Relaxed crystal structures

TiFeCoAl (F-43m), relaxed in PBEsol:
{"group": "F-43m", "cell": {"a": 5.739}, "sites": [["Al", "4a", 0, 0, 0], ["Ti", "4b", 0.5, 0.5, 0.5], ["Fe", "4c", 0.25, 0.25, 0.25], ["Co", "4d", 0.75, 0.75, 0.75]]}

LiFeAlSi (F-43m), relaxed in r2SCAN:
{"group": "F-43m", "cell": {"a": 5.756}, "sites": [["Al", "4a", 0, 0, 0], ["Si", "4b", 0.5, 0.5, 0.5], ["Fe", "4c", 0.25, 0.25, 0.25], ["Li", "4d", 0.75, 0.75, 0.75]]}

LiFeAlSi (F-43m), no spin, relaxed in r2SCAN:
{"group": "F-43m", "cell": {"a": 5.68}, "sites": [["Al", "4a", 0, 0, 0], ["Si", "4b", 0.5, 0.5, 0.5], ["Fe", "4c", 0.25, 0.25, 0.25], ["Li", "4d", 0.75, 0.75, 0.75]]}

LiVFeSi (F-43m), relaxed in r2SCAN:
{"group": "F-43m", "cell": {"a": 5.582}, "sites": [["V", "4a", 0, 0, 0], ["Si", "4b", 0.5, 0.5, 0.5], ["Fe", "4c", 0.25, 0.25, 0.25], ["Li", "4d", 0.75, 0.75, 0.75]]}

VFeBC (Cmcm), relaxed in r2SCAN:
{"group": "Cmcm", "cell": {"a": 2.898, "b": 15.983, "c": 2.923}, "sites": [["Fe", "4c", 0, 0.0686, 0.25], ["V", "4c", 0, 0.3139, 0.25], ["B", "4c", 0, 0.4684, 0.25], ["C", "4c", 0, 0.1873, 0.25]]}

TiFeBC (Cmcm), relaxed in r2SCAN:
{"group": "Cmcm", "cell": {"a": 3.017, "b": 16.386, "c": 2.999}, "sites": [["Fe", "4c", 0, 0.0665, 0.25], ["Ti", "4c", 0, 0.3143, 0.25], ["B", "4c", 0, 0.4713, 0.25], ["C", "4c", 0, 0.1845, 0.25]]}

TiFeBN (Cmcm), relaxed in r2SCAN:
{"group": "Cmcm", "cell": {"a": 2.919, "b": 16.407, "c": 2.938}, "sites": [["Fe", "4c", 0, 0.0673, 0.25], ["Ti", "4c", 0, 0.3202, 0.25], ["B", "4c", 0, 0.4693, 0.25], ["N", "4c", 0, 0.1891, 0.25]]}

TiFeBeSi (F-43m), relaxed in r2SCAN:
{"group": "F-43m", "cell": {"a": 5.607}, "sites": [["Ti", "4a", 0, 0, 0], ["Si", "4b", 0.5, 0.5, 0.5], ["Fe", "4c", 0.25, 0.25, 0.25], ["Be", "4d", 0.75, 0.75, 0.75]]}

TiFeAlC (P4/nmm), relaxed in r2SCAN:
{"group": "P4/nmm", "origin": 2, "cell": {"a": 3.076, "c": 9.914}, "sites": [["Al", "2c", 0.25, 0.25, 0.9157], ["Fe", "2c", 0.25, 0.25, 0.2053], ["C", "2c", 0.25, 0.25, 0.3937], ["Ti", "2c", 0.25, 0.25, 0.6051]]}
